Relaxed point defects in Ca4Sb2O (I4/mmm)

Each is one defect in a periodic cell, named by the atoms that it adds and removes. Nearby atoms may have rearranged, and its site needn't be the most stable one. Unless it was free, the lattice is the bulk crystal's, which may come from another functional.

One O vacancy (Ca28O6Sb14, charge +1, atomic moments summing to 0.2 μB), relaxed in r2SCAN+rVV10:
48
Lattice="9.3356 -4.6678 0 2.3339 7.0017 -8.1062 2.3339 7.0017 8.1062" pbc="T T T"
Sb 9.362 4.638 -5.867
Sb 4.641 4.696 -5.866
Ca 6.986 2.336 -5.408
Ca 7.017 7 -5.411
Ca 2.335 7.001 -5.223
Ca 9.333 0.011 -2.698
Ca 4.674 4.663 -2.678
Ca 9.334 4.669 -2.676
Ca 4.679 9.321 -2.701
Sb 6.998 2.334 -2.261
Sb 7.01 6.998 -2.263
Sb 2.306 2.306 -2.242
Sb 2.337 7 -2.205
Sb 11.702 7.025 -2.24
Ca 9.334 -2.233 -0.002
Ca 2.433 0.005 -0.005
O 4.678 -0.003 -0.001
Ca 6.995 0.013 -0.004
O 9.334 0.009 -0.005
Ca 4.681 2.346 -0.003
Ca 9.325 2.338 -0.002
Ca 2.346 4.676 -0.002
O 4.671 4.662 -0.002
Ca 7.003 4.667 -0.003
O 9.336 4.671 -0.005
Ca 11.66 4.657 -0.003
Ca 4.682 6.996 -0.003
Ca 9.326 6.987 -0.002
O 4.673 9.325 -0.001
Ca 7.011 9.32 -0.002
O 9.328 9.336 -0.005
Ca 11.574 9.328 -0.001
Ca 4.672 11.567 -0.003
Sb 2.304 2.308 2.233
Sb 2.334 7.001 2.199
Sb 11.7 7.027 2.234
Sb 6.997 2.336 2.257
Sb 7.008 6.999 2.255
Ca 9.328 0.012 2.694
Ca 4.672 4.664 2.672
Ca 9.332 4.67 2.674
Ca 4.674 9.322 2.691
Ca 2.336 7 5.218
Ca 6.99 2.333 5.405
Ca 7.021 6.998 5.402
Sb 9.366 4.638 5.86
Sb 4.645 4.694 5.861
Ca 7.003 4.667 8.103

One Sb vacancy (Ca28O7Sb13, charge +3), relaxed in r2SCAN+rVV10:
48
Lattice="9.3356 -4.6678 0 2.3339 7.0017 -8.1062 2.3339 7.0017 8.1062" pbc="T T T"
Ca 7.003 4.665 -8.067
O 2.334 6.999 -7.959
Sb 4.647 4.668 -5.814
Sb 9.361 4.659 -5.815
Ca 2.34 6.997 -5.579
Ca 7.016 2.322 -5.42
Ca 6.984 7.011 -5.415
Ca 4.85 4.476 -2.671
Ca 9.152 4.858 -2.668
Ca 9.176 -0.201 -2.645
Ca 4.833 9.531 -2.649
Sb 7.115 2.292 -2.272
Sb 2.338 2.366 -2.251
Sb 6.898 7.038 -2.278
Sb 11.661 6.967 -2.241
O 9.378 0.022 -0.216
O 9.358 4.646 -0.234
O 4.646 4.691 -0.232
O 4.627 9.313 -0.217
Ca 9.324 -2.348 0.012
Ca 2.352 0.016 0.017
O 4.688 0.005 -0.004
Ca 7.005 -0.029 0.021
Ca 4.699 2.321 0.013
Ca 9.247 2.329 0.045
Ca 7 4.668 -0.01
Ca 4.756 7.006 0.036
Ca 9.3 7.013 0.012
O 9.318 9.325 -0.003
Ca 11.654 9.316 0.016
Ca 6.998 9.36 0.018
Ca 4.686 11.68 0.006
Ca 2.341 4.551 0.061
Ca 11.663 4.78 0.06
Sb 11.667 2.333 2.088
Sb 2.331 2.345 2.295
Sb 7.016 2.344 2.257
Sb 6.995 6.987 2.257
Sb 11.675 6.984 2.292
Ca 9.316 -0.031 2.782
Ca 4.701 4.661 2.787
Ca 9.299 4.67 2.794
Ca 4.687 9.362 2.784
Ca 2.338 7.002 5.33
Ca 6.971 2.336 5.449
Ca 7.038 6.994 5.45
Sb 9.311 4.589 5.878
Sb 4.694 4.747 5.881

One Sb vacancy (Ca28O7Sb13, charge +1), relaxed in r2SCAN+rVV10:
48
Lattice="9.3356 -4.6678 0 2.3339 7.0017 -8.1062 2.3339 7.0017 8.1062" pbc="T T T"
Ca 7.004 4.667 -8.077
O 2.335 6.999 -7.991
Sb 4.649 4.659 -5.812
Sb 9.356 4.676 -5.819
Ca 7.004 2.324 -5.432
Ca 2.335 6.998 -5.4
Ca 7 7.01 -5.427
Ca 4.727 4.596 -2.653
Ca 9.281 4.732 -2.657
Ca 9.273 -0.074 -2.643
Ca 4.732 9.404 -2.639
Sb 2.33 2.334 -2.251
Sb 7.038 2.318 -2.279
Sb 6.971 7.018 -2.283
Sb 11.672 6.998 -2.253
O 9.35 0.007 -0.153
O 4.657 4.676 -0.174
O 9.347 4.659 -0.152
O 4.654 9.324 -0.16
Ca 9.334 -2.344 0.025
Ca 2.335 0.004 0.033
O 4.674 0.003 0.018
Ca 7.006 -0.005 0.005
Ca 4.676 2.331 -0.004
Ca 9.329 2.333 -0.034
Ca 2.335 4.647 -0.018
Ca 7.002 4.668 -0.025
Ca 11.668 4.686 -0.018
Ca 4.673 7.001 -0.035
Ca 9.325 7.004 0.006
Ca 6.999 9.339 0.009
O 9.331 9.331 0.045
Ca 11.672 9.328 0.032
Ca 4.67 11.673 0.023
Sb 7.021 2.35 2.24
Sb 2.335 6.997 2.188
Sb 6.978 6.981 2.245
Sb 2.338 2.36 2.282
Sb 11.67 6.969 2.276
Ca 9.34 0.004 2.738
Ca 4.672 4.673 2.744
Ca 9.329 4.661 2.737
Ca 4.663 9.328 2.74
Ca 6.999 2.336 5.423
Ca 2.334 6.999 5.389
Ca 7.014 6.995 5.433
Sb 9.332 4.632 5.867
Sb 4.679 4.696 5.87

One Sb vacancy (Ca28O7Sb13, charge +2, atomic moments summing to 0.2 μB), relaxed in r2SCAN+rVV10:
48
Lattice="9.3356 -4.6678 0 2.3339 7.0017 -8.1062 2.3339 7.0017 8.1062" pbc="T T T"
Ca 7.003 4.666 -8.073
O 2.335 6.998 -7.92
Sb 4.649 4.657 -5.812
Sb 9.359 4.673 -5.813
Ca 2.335 6.997 -5.509
Ca 7.006 2.32 -5.421
Ca 6.998 7.013 -5.418
Ca 4.791 4.53 -2.659
Ca 9.217 4.798 -2.658
Ca 9.219 -0.149 -2.635
Ca 4.788 9.481 -2.637
Sb 7.074 2.3 -2.275
Sb 6.931 7.032 -2.278
Sb 2.33 2.343 -2.246
Sb 11.673 6.991 -2.245
O 9.364 0.01 -0.191
O 4.654 4.684 -0.219
O 9.35 4.653 -0.215
O 4.641 9.323 -0.192
Ca 9.33 -2.349 0.018
Ca 2.343 0.011 0.025
O 4.68 0.005 0.009
Ca 7.006 -0.017 0.015
Ca 4.689 2.326 0.003
Ca 9.295 2.33 -0.009
Ca 2.34 4.606 0.005
Ca 7.002 4.668 -0.019
Ca 11.664 4.726 0.005
Ca 4.707 7.005 -0.014
Ca 9.313 7.008 0.007
Ca 6.999 9.349 0.014
O 9.326 9.328 0.02
Ca 11.664 9.32 0.026
Ca 4.676 11.679 0.015
Sb 2.334 7.001 2.142
Sb 7.017 2.355 2.246
Sb 6.985 6.979 2.246
Sb 2.343 2.356 2.292
Sb 11.667 6.971 2.288
Ca 9.328 -0.006 2.764
Ca 4.689 4.67 2.776
Ca 9.312 4.664 2.774
Ca 4.673 9.338 2.763
Ca 2.339 7 5.34
Ca 6.988 2.341 5.44
Ca 7.022 6.99 5.443
Sb 9.322 4.607 5.881
Sb 4.687 4.721 5.882

One Ca vacancy (Ca27O7Sb14, charge -2), loosely relaxed in r2SCAN+rVV10:
48
Lattice="9.3356 -4.6678 0 2.3339 7.0017 -8.1062 2.3339 7.0017 8.1062" pbc="T T T"
Sb 4.645 4.677 -5.866
Sb 9.255 4.682 -5.802
Ca 11.653 2.457 -5.558
Ca 6.998 7.007 -5.45
Ca 7.013 2.348 -5.432
Ca 4.651 4.648 -2.679
Ca 9.338 4.676 -2.673
Ca 4.665 9.322 -2.67
Ca 9.348 -0.122 -2.566
Sb 2.393 2.323 -2.323
Sb 11.662 2.33 -2.295
Sb 11.674 7.015 -2.297
Sb 7.027 2.327 -2.248
Sb 7.003 6.996 -2.248
Ca 7.1 -0.17 -0.006
O 4.667 -0.001 -0.004
O 9.343 0.109 0.01
Ca 2.232 0.175 -0.006
Ca 4.733 2.304 -0.005
Ca 9.349 2.338 -0.003
Ca 2.244 4.481 -0.01
O 4.663 4.647 -0.004
Ca 7.005 4.684 -0.003
O 9.339 4.693 -0.004
Ca 11.667 4.667 -0.004
Ca 4.61 6.962 -0.004
Ca 9.394 7.039 -0.005
O 4.659 9.308 -0.004
Ca 6.994 9.317 -0.005
O 9.34 9.357 -0.006
Ca 11.755 9.521 -0.003
Ca 4.65 11.662 -0.004
Ca 9.261 11.7 -0.005
O 4.658 13.891 -0.007
Sb 7.024 2.329 2.244
Sb 6.995 6.999 2.24
Sb 2.397 2.322 2.307
Sb 2.332 6.991 2.289
Sb 11.674 7.014 2.286
Ca 9.339 -0.122 2.539
Ca 4.65 4.651 2.676
Ca 9.332 4.677 2.662
Ca 4.66 9.325 2.665
Ca 7.018 2.347 5.423
Ca 6.999 7.003 5.446
Ca 11.663 2.456 5.553
Sb 9.262 4.679 5.794
Sb 4.643 4.673 5.855

One interstitial O atom (Ca28O8Sb14, charge -2), relaxed in r2SCAN+rVV10:
50
Lattice="9.3356 -4.6678 0 2.3339 7.0017 -8.1062 2.3339 7.0017 8.1062" pbc="T T T"
Ca 6.921 4.675 -8.014
O 11.672 2.375 -7.937
Sb 4.588 4.626 -5.817
Sb 9.302 4.65 -5.799
Ca 11.639 2.316 -5.467
Ca 6.975 2.313 -5.443
Ca 6.997 7.003 -5.423
Ca 9.334 -0.4 -2.925
Ca 4.72 4.622 -2.65
Ca 9.338 4.651 -2.677
Ca 4.674 9.35 -2.675
Sb 7.021 2.266 -2.264
Sb 2.337 6.918 -2.321
Sb 7.007 6.996 -2.269
Sb 11.67 7.08 -2.323
Sb 2.529 2.292 -2.092
O 9.37 4.649 -0.277
O 4.64 9.352 -0.273
Ca 9.357 2.282 -0.084
Ca 2.355 4.612 -0.054
Ca 11.671 4.668 -0.142
Ca 11.654 9.387 -0.055
Ca 4.648 11.719 -0.085
O 4.731 4.659 -0.004
Ca 7.071 4.66 0.038
Ca 4.678 7.001 -0.047
Ca 9.325 7.002 -0.045
Ca 6.938 9.347 0.035
O 9.279 9.342 -0.005
Ca 9.335 -2.336 0.097
Ca 2.333 0.017 0.054
Ca 7.007 -0.015 0.056
Ca 4.751 2.323 0.094
O 9.336 -0.045 0.171
O 4.67 0 0.268
Sb 2.373 6.857 2.065
Sb 11.643 7.138 2.071
Sb 6.993 7.003 2.23
Sb 2.364 2.351 2.304
Sb 7.075 2.383 2.282
Ca 9.361 0.019 2.635
Ca 4.691 4.691 2.662
Ca 9.759 4.649 2.945
Ca 4.256 9.353 2.942
O 11.669 4.669 4.085
Ca 11.685 2.736 5.183
Ca 7.008 6.995 5.356
Ca 6.962 2.375 5.452
Sb 4.664 4.735 5.842
Sb 9.143 4.711 6.028

One interstitial Sb atom (Ca28O7Sb15, charge +1), loosely relaxed in r2SCAN+rVV10:
50
Lattice="9.3356 -4.6678 0 2.3339 7.0017 -8.1062 2.3339 7.0017 8.1062" pbc="T T T"
Ca 6.959 4.688 -8.086
Sb 9.323 4.666 -5.83
Sb 4.754 4.831 -5.847
Ca 6.962 2.41 -5.424
Ca 11.68 2.399 -5.351
Ca 7.008 7.047 -5.416
Ca 9.343 4.65 -2.652
Ca 4.657 9.338 -2.722
Ca 9.214 0.087 -2.592
Ca 4.696 4.739 -2.647
Sb 2.387 2.341 -2.277
Sb 6.963 2.373 -2.254
Sb 7.007 6.996 -2.253
Sb 11.678 2.381 -2.2
Sb 11.65 6.949 -2.194
O 9.296 -0.005 -0.173
O 4.642 0.029 -0.056
Ca 2.307 4.633 -0.07
Ca 7.049 9.323 -0.127
Ca 9.297 -2.329 -0.046
Ca 2.321 0.033 -0.04
Ca 6.965 -0.008 -0.009
Ca 4.678 2.344 -0.005
Ca 9.3 2.326 0.019
O 4.662 4.672 -0.049
Ca 7.001 4.657 -0.021
Ca 9.34 6.977 0.035
O 9.323 9.336 0.024
Ca 11.636 9.372 -0.006
O 9.347 4.647 0.09
Ca 4.671 6.997 0.058
Ca 4.674 11.684 0.052
Ca 11.711 4.654 0.151
O 4.742 9.344 0.168
Sb 2.298 2.345 2.228
Sb 11.534 2.017 2.26
Sb 6.965 2.299 2.261
Sb 7.052 6.912 2.252
Sb 11.626 7.238 2.282
Ca 5.405 9.406 2.563
Ca 4.666 4.618 2.695
Ca 9.211 -0.09 2.78
Ca 9.089 4.595 2.751
Sb 12.073 4.608 3.458
Ca 7.004 2.318 5.437
Ca 7.003 6.968 5.443
Ca 11.556 2.219 5.533
Sb 4.636 4.661 5.845
Sb 9.177 4.653 5.933
O 11.655 2.339 7.973

One interstitial Sb atom (Ca28O7Sb15, charge +3), relaxed in r2SCAN+rVV10:
50
Lattice="9.3356 -4.6678 0 2.3339 7.0017 -8.1062 2.3339 7.0017 8.1062" pbc="T T T"
Sb 4.728 4.747 -5.891
Sb 9.35 4.653 -5.95
Ca 6.969 2.387 -5.451
Ca 7.002 7.003 -5.393
Ca 2.394 7.078 -5.379
Ca 9.326 4.667 -2.787
Ca 4.686 9.328 -2.791
Ca 4.697 4.76 -2.713
Ca 9.335 0.406 -2.58
Sb 2.396 2.36 -2.346
Sb 6.96 2.402 -2.302
Sb 7.009 7.003 -2.276
Sb 11.639 6.904 -2.221
Sb 2.365 7.095 -2.224
O 4.671 0.001 -0.238
O 9.331 0.034 -0.197
Ca 9.336 -2.335 -0.12
Ca 2.345 -0.014 -0.066
Ca 6.994 0.018 -0.065
Ca 2.326 4.671 -0.065
O 4.641 4.673 -0.064
Ca 6.96 4.681 -0.084
Ca 7.047 9.32 -0.087
Ca 11.674 9.327 -0.057
Ca 4.686 2.331 -0.031
Ca 9.302 2.37 0.033
Ca 4.684 7.011 -0.011
Ca 9.32 6.988 -0.005
O 9.365 9.329 -0.049
Ca 4.708 11.636 0.037
Ca 11.677 4.665 0.079
O 9.307 4.668 0.165
O 4.702 9.334 0.179
Sb 2.32 2.349 2.155
Sb 6.953 2.264 2.215
Sb 6.998 6.995 2.226
Sb 2.305 6.888 2.281
Sb 11.698 7.112 2.286
Ca 8.973 4.642 2.526
Ca 5.049 9.367 2.532
Ca 9.275 -0.077 2.723
Ca 4.697 4.614 2.662
Sb 11.672 4.646 4.043
Ca 6.986 2.238 5.382
Ca 7.004 6.997 5.399
Ca 2.336 6.586 5.532
Sb 4.721 4.597 5.804
Sb 9.297 4.639 5.781
O 2.344 6.964 7.91
Ca 6.984 4.667 8.076

One interstitial Sb atom (Ca28O7Sb15, charge -1), loosely relaxed in r2SCAN+rVV10:
50
Lattice="9.3356 -4.6678 0 2.3339 7.0017 -8.1062 2.3339 7.0017 8.1062" pbc="T T T"
O 2.411 6.938 -7.78
Sb 4.697 4.598 -5.782
Sb 9.373 4.623 -5.813
Ca 7.011 2.312 -5.409
Ca 6.982 6.873 -5.435
Ca 2.437 7.04 -5.435
Ca 9.662 0.232 -2.84
Ca 4.702 4.618 -2.639
Ca 9.379 4.618 -2.599
Ca 4.721 9.296 -2.639
Sb 7.051 -0.998 -2.448
Sb 2.281 2.334 -2.207
Sb 7.026 2.424 -2.212
Sb 11.73 6.819 -2.212
Sb 6.973 6.922 -2.209
Sb 2.448 6.989 -2.209
Ca 9.169 -2.37 -0.172
O 9.377 4.619 -0.073
Ca 7.043 4.622 0.037
Ca 11.716 4.622 0.039
Ca 4.714 6.958 0.029
Ca 2.376 -0.042 0.141
Ca 4.683 2.287 0.068
Ca 9.391 2.307 0.07
Ca 2.343 4.597 0.098
O 4.692 4.613 0.098
Ca 9.363 6.933 0.068
O 4.732 9.303 0.094
Ca 7.08 9.318 0.097
Ca 4.738 11.633 0.067
Ca 7.04 0.119 0.245
Ca 11.716 9.128 0.238
O 4.675 -0.028 0.314
O 9.393 -0.008 0.335
O 9.363 9.249 0.319
Sb 7.005 6.941 2.237
Sb 2.415 6.964 2.231
Sb 2.387 2.312 2.322
Sb 7.028 2.375 2.286
Sb 11.722 6.865 2.278
Ca 4.72 4.611 2.64
Ca 4.699 9.303 2.642
Ca 9.403 -0.067 2.703
Ca 9.374 4.618 2.875
Ca 6.77 2.008 5.276
Ca 2.678 6.709 5.259
Ca 6.76 7.212 5.267
Sb 9.392 3.239 5.646
Sb 4.813 4.578 5.898
Ca 7.262 4.617 7.929

One interstitial Sb atom (Ca28O7Sb15, charge +2, atomic moments summing to 0.5 μB), relaxed in r2SCAN+rVV10:
50
Lattice="9.3356 -4.6678 0 2.3339 7.0017 -8.1062 2.3339 7.0017 8.1062" pbc="T T T"
Sb 4.687 4.71 -5.89
Sb 9.37 4.667 -5.943
Ca 6.976 2.358 -5.487
Ca 6.997 6.991 -5.441
Ca 2.376 7.06 -5.417
Ca 9.326 4.687 -2.789
Ca 4.701 9.328 -2.787
Ca 4.701 4.76 -2.737
Ca 9.338 0.562 -2.635
Sb 2.504 2.336 -2.31
Sb 6.925 2.431 -2.305
Sb 7.008 6.996 -2.279
Sb 2.404 7.119 -2.258
Sb 11.639 6.911 -2.244
O 9.328 0.036 -0.264
O 4.669 -0.008 -0.161
Ca 9.333 -2.325 -0.141
Ca 2.337 -0.022 -0.066
Ca 6.998 0.009 -0.073
Ca 2.331 4.673 -0.072
Ca 6.977 4.676 -0.054
Ca 11.673 9.319 -0.056
Ca 4.692 2.329 0
Ca 9.326 2.36 0.045
O 4.659 4.667 -0.036
Ca 4.674 6.995 -0.007
Ca 9.331 6.983 0.014
Ca 7.03 9.309 -0.047
O 9.351 9.314 0.049
Ca 4.693 11.645 0.01
Ca 9.312 11.655 0.01
O 9.321 4.662 0.136
Ca 11.681 4.661 0.05
O 4.696 9.326 0.136
Sb 2.304 2.33 2.157
Sb 6.97 2.275 2.211
Sb 2.314 6.876 2.204
Sb 7.011 6.974 2.237
Sb 11.714 7.091 2.24
Ca 9.134 4.618 2.536
Ca 4.873 9.303 2.532
Ca 4.672 4.645 2.624
Ca 9.318 -0.051 2.699
Sb 11.656 4.82 4.429
Ca 6.968 2.22 5.348
Ca 2.336 6.594 5.423
Ca 7.014 6.969 5.395
Sb 4.727 4.582 5.807
Sb 9.161 4.587 5.815
O 2.344 6.976 7.864

One interstitial Ca atom (Ca29O7Sb14, charge +2), relaxed in r2SCAN+rVV10:
50
Lattice="9.3356 -4.6678 0 2.3339 7.0017 -8.1062 2.3339 7.0017 8.1062" pbc="T T T"
Sb 4.735 4.733 -5.866
Sb 9.355 4.67 -5.903
Ca 7 2.374 -5.44
Ca 7.003 7 -5.408
Ca 2.377 7.06 -5.379
Ca 9.327 4.672 -2.755
Ca 4.673 4.732 -2.696
Ca 4.688 9.328 -2.75
Ca 9.35 0.406 -2.526
Sb 2.374 2.356 -2.302
Sb 6.972 2.404 -2.27
Sb 7.005 6.997 -2.257
Sb 11.643 6.911 -2.202
Sb 2.37 7.095 -2.197
Ca 9.335 -2.335 -0.079
O 4.669 0.001 -0.145
O 9.331 0.043 -0.133
Ca 6.955 4.678 -0.065
Ca 7.053 9.321 -0.065
Ca 2.347 -0.01 -0.034
Ca 6.992 0.009 -0.038
Ca 4.657 2.336 -0.027
Ca 2.328 4.682 0.002
O 4.644 4.679 0.007
Ca 4.674 7.012 0.025
Ca 9.336 6.988 0.027
O 9.362 9.322 0.008
Ca 11.679 9.323 0.003
Ca 9.311 2.369 0.081
Ca 11.671 4.668 0.103
Ca 4.696 11.633 0.075
O 9.295 4.668 0.178
O 4.71 9.332 0.176
Sb 2.315 2.338 2.201
Sb 6.937 2.267 2.241
Sb 7.002 7 2.245
Sb 2.313 6.934 2.319
Sb 11.709 7.066 2.319
Ca 8.938 4.633 2.557
Ca 5.063 9.361 2.552
Ca 9.288 -0.058 2.73
Ca 4.673 4.627 2.668
Ca 11.662 4.673 4.05
Ca 7.005 2.265 5.414
Ca 7.007 6.998 5.431
Ca 2.329 6.601 5.581
Sb 4.7 4.597 5.838
Sb 9.299 4.641 5.803
O 2.344 6.959 7.98
Ca 7.014 4.666 8.077

O in place of one Sb atom (Ca28O8Sb13, charge +1), relaxed in r2SCAN+rVV10:
49
Lattice="9.3356 -4.6678 0 2.3339 7.0017 -8.1062 2.3339 7.0017 8.1062" pbc="T T T"
Ca 7.005 4.666 -8.066
O 2.337 6.998 -8.029
Sb 4.623 4.659 -5.827
Sb 9.38 4.668 -5.838
Ca 2.339 6.998 -5.605
Ca 7.008 2.297 -5.473
Ca 6.996 7.034 -5.472
Ca 9.186 -0.175 -2.677
Ca 4.837 4.492 -2.694
Ca 9.182 4.83 -2.688
Ca 4.822 9.5 -2.683
Sb 7.079 2.289 -2.309
Sb 2.347 2.353 -2.261
Sb 6.933 7.04 -2.306
Sb 11.668 6.975 -2.262
O 2.336 6.997 -0.993
O 4.672 4.669 -0.269
O 9.337 4.665 -0.269
O 9.349 0.007 -0.241
O 4.664 9.323 -0.246
Ca 9.487 2.338 -0.146
Ca 11.669 4.5 -0.141
Ca 2.34 4.83 -0.135
Ca 4.52 6.995 -0.141
Ca 9.368 -2.303 -0.001
Ca 2.352 -0.002 0.005
Ca 7.019 0.039 0.014
Ca 4.65 2.357 0.007
Ca 7.005 4.665 -0.02
Ca 9.355 6.976 0.002
Ca 6.99 9.296 0.013
Ca 11.658 9.332 0.001
Ca 4.643 11.63 -0.001
O 4.679 0.011 0.063
O 9.33 9.32 0.068
Sb 7.03 2.365 2.216
Sb 6.98 6.97 2.217
Sb 11.684 6.962 2.249
Sb 11.667 2.334 2.35
Sb 2.317 2.369 2.258
Ca 9.376 0.052 2.744
Ca 9.348 4.608 2.747
Ca 4.654 4.719 2.742
Ca 4.627 9.28 2.739
Ca 6.996 2.332 5.391
Ca 7.024 6.995 5.389
Ca 2.339 6.997 5.46
Sb 9.296 4.619 5.883
Sb 4.721 4.71 5.887

O in place of one Ca atom (Ca27O8Sb14, charge -2), loosely relaxed in r2SCAN+rVV10:
49
Lattice="9.3356 -4.6678 0 2.3339 7.0017 -8.1062 2.3339 7.0017 8.1062" pbc="T T T"
Sb 4.632 4.758 -5.909
Sb 9.284 4.77 -5.81
Ca 7.037 2.421 -5.521
Ca 6.993 7.068 -5.514
Ca 11.691 2.555 -5.417
Ca 4.699 4.714 -2.761
Ca 9.347 4.739 -2.71
Ca 4.712 9.432 -2.664
Ca 9.399 -0.111 -2.455
Sb 2.504 2.409 -2.375
Sb 7.058 2.386 -2.301
Sb 2.352 7.024 -2.284
Sb 11.66 7.05 -2.291
Sb 7.037 7.068 -2.282
Ca 2.26 0.24 -0.099
Ca 9.356 2.388 -0.061
Ca 7.016 4.739 -0.073
Ca 11.691 4.691 -0.058
Ca 4.649 7.021 -0.057
O 4.681 9.379 -0.069
Ca 11.941 9.681 -0.086
Ca 4.636 -2.251 -0.039
Ca 7.109 -0.106 -0.042
O 4.707 0.053 -0.018
O 9.371 0.159 -0.042
Ca 4.766 2.355 -0.05
Ca 2.297 4.541 -0.019
O 4.694 4.703 0.022
O 9.344 4.735 -0.013
Ca 9.42 7.1 -0.028
Ca 7.015 9.412 -0.042
Ca 4.617 11.82 0.01
O 9.401 9.403 0.103
O 12.65 8.291 1.505
Sb 7.037 2.361 2.189
Sb 11.671 2.376 2.205
Sb 7.011 7.048 2.178
Sb 2.418 2.387 2.286
Ca 9.361 -0.078 2.512
Ca 9.22 4.641 2.537
Sb 11.608 6.806 2.471
Ca 4.682 4.704 2.608
Ca 4.738 9.311 2.628
Ca 7.066 2.393 5.341
Ca 7.038 7.061 5.371
Ca 2.406 7.183 5.394
Sb 9.285 4.768 5.669
Sb 4.729 4.691 5.786
O 2.461 6.994 7.589

O in place of one Ca atom (Ca27O8Sb14, charge -4), loosely relaxed in r2SCAN+rVV10:
49
Lattice="9.3356 -4.6678 0 2.3339 7.0017 -8.1062 2.3339 7.0017 8.1062" pbc="T T T"
O 2.252 6.691 -7.339
Sb 4.714 4.619 -5.827
Sb 9.24 4.718 -5.77
Ca 6.913 7.037 -5.585
Ca 7.121 2.352 -5.436
Ca 11.54 2.239 -5.237
Ca 4.843 4.78 -2.777
Ca 4.676 9.392 -2.687
Ca 9.366 4.724 -2.619
Sb 2.824 2.513 -2.43
Sb 11.697 7.036 -2.265
Sb 7.059 2.39 -2.248
Sb 2.453 7.063 -2.171
Sb 7.036 7.062 -2.242
Ca 9.292 -1.23 -2.108
Ca 1.674 0.575 -0.178
Ca 12.178 9.916 -0.185
Ca 9.356 2.273 -0.135
O 9.361 4.696 -0.076
O 9.302 9.395 -0.075
Ca 4.501 -2.227 -0.024
Ca 7.031 -0.089 -0.027
O 9.36 -0.002 0.015
Ca 4.743 2.326 0.007
Ca 2.353 4.579 -0.04
Ca 7.051 4.695 0.004
Ca 11.681 4.68 0.026
Ca 4.684 7 0.024
Ca 9.506 7.118 0.037
Ca 7.008 9.36 0.032
O 4.736 0.055 0.109
O 4.682 9.316 0.128
O 4.725 4.691 0.183
Ca 4.624 11.651 0.163
Sb 11.646 2.311 2.13
Sb 7.038 7.02 2.223
Sb 7.065 2.318 2.252
Sb 2.411 2.389 2.319
Ca 9.336 -0.186 2.453
Sb 11.593 6.85 2.451
Ca 4.713 4.655 2.63
Ca 9.285 4.656 2.621
Ca 4.7 9.339 2.642
Ca 11.547 2.24 5.123
Ca 6.922 7.098 5.394
Ca 6.989 2.327 5.508
Sb 8.802 4.77 5.631
Sb 4.508 4.775 5.881
O 11.623 3.658 6.707

O in place of one Ca atom (Ca27O8Sb14, charge -3, atomic moments summing to 0.5 μB), loosely relaxed in r2SCAN+rVV10:
49
Lattice="9.3356 -4.6678 0 2.3339 7.0017 -8.1062 2.3339 7.0017 8.1062" pbc="T T T"
O 11.516 2.053 -7.42
Sb 4.717 4.61 -5.81
Sb 9.255 4.715 -5.773
Ca 6.922 7.01 -5.569
Ca 7.114 2.335 -5.413
Ca 11.56 2.234 -5.269
Ca 4.824 4.74 -2.743
Ca 4.717 9.365 -2.682
Ca 9.382 4.699 -2.644
Sb 2.739 2.487 -2.429
Ca 9.3 -0.942 -2.252
Sb 11.723 7.038 -2.254
Sb 7.077 2.332 -2.234
Sb 2.443 7.044 -2.188
Sb 7.051 7.032 -2.246
Ca 1.462 0.819 -0.191
Ca 9.375 2.277 -0.109
Ca 11.965 9.797 -0.133
Ca 4.49 -2.231 0.016
Ca 7.074 -0.14 0.022
O 4.79 0.033 0.036
O 9.382 0.007 0.007
Ca 4.741 2.303 0.021
Ca 2.357 4.578 -0.025
Ca 7.057 4.68 0.003
O 9.382 4.69 -0.021
Ca 11.716 4.67 0.021
Ca 4.708 6.986 0.027
Ca 7.047 9.326 0.046
O 9.363 9.382 -0.032
O 4.733 4.67 0.137
Ca 9.493 7.091 0.056
O 4.717 9.312 0.092
Ca 4.693 11.655 0.134
Sb 2.345 6.971 2.154
Sb 7.068 2.293 2.255
Sb 2.421 2.373 2.325
Sb 7.065 6.998 2.266
Sb 11.624 6.848 2.443
Ca 9.356 -0.183 2.484
Ca 4.727 4.649 2.645
Ca 9.328 4.636 2.554
Ca 4.713 9.322 2.634
Ca 11.567 2.318 5.137
Ca 6.972 2.258 5.474
Ca 6.956 7.117 5.518
Sb 8.876 4.682 5.622
Sb 4.569 4.783 5.882
O 11.287 3.887 6.635

Sb in place of one O atom (Ca28O6Sb15, charge -1), loosely relaxed in r2SCAN+rVV10:
49
Lattice="9.3356 -4.6678 0 2.3339 7.0017 -8.1062 2.3339 7.0017 8.1062" pbc="T T T"
Sb 4.702 4.624 -5.853
Sb 9.296 4.72 -5.849
Ca 6.941 2.327 -5.391
Ca 7.05 7.005 -5.393
Ca 11.664 2.332 -5.231
Ca 9.347 0.04 -2.733
Ca 4.688 4.663 -2.727
Ca 9.318 4.673 -2.729
Ca 4.663 9.291 -2.738
Sb 2.408 2.391 -2.268
Sb 7.03 2.355 -2.267
Sb 11.605 6.937 -2.266
Sb 6.982 6.978 -2.26
Sb 2.339 7.001 -2.206
Ca 9.351 -2.004 0
Ca 2.664 0.025 -0.008
O 4.838 0.018 -0.01
Ca 7.049 0.054 -0.004
O 9.381 0.172 -0.014
Ca 4.726 2.371 -0.005
Ca 9.335 2.395 -0.006
O 4.696 4.648 -0.01
Ca 11.621 4.632 -0.002
Ca 2.384 4.702 -0.005
Ca 7.003 4.666 -0.004
O 9.309 4.686 0.001
Ca 4.67 6.939 -0.002
Ca 9.279 6.963 -0.003
O 4.624 9.162 0.006
Ca 6.956 9.281 -0.004
O 9.167 9.316 0.001
Ca 11.34 9.309 0.002
Ca 4.654 11.339 -0.005
Sb 11.665 2.334 2.201
Sb 2.402 2.394 2.258
Sb 7.023 2.356 2.254
Sb 11.597 6.943 2.261
Sb 6.976 6.979 2.258
Ca 9.342 0.044 2.731
Ca 4.687 4.661 2.723
Ca 9.317 4.671 2.72
Ca 4.659 9.294 2.726
Ca 2.34 7.001 5.229
Ca 6.955 2.33 5.385
Ca 7.064 7.007 5.383
Sb 4.708 4.615 5.842
Sb 9.303 4.709 5.844
Ca 7.003 4.667 8.102
Sb 2.335 7.001 8.105
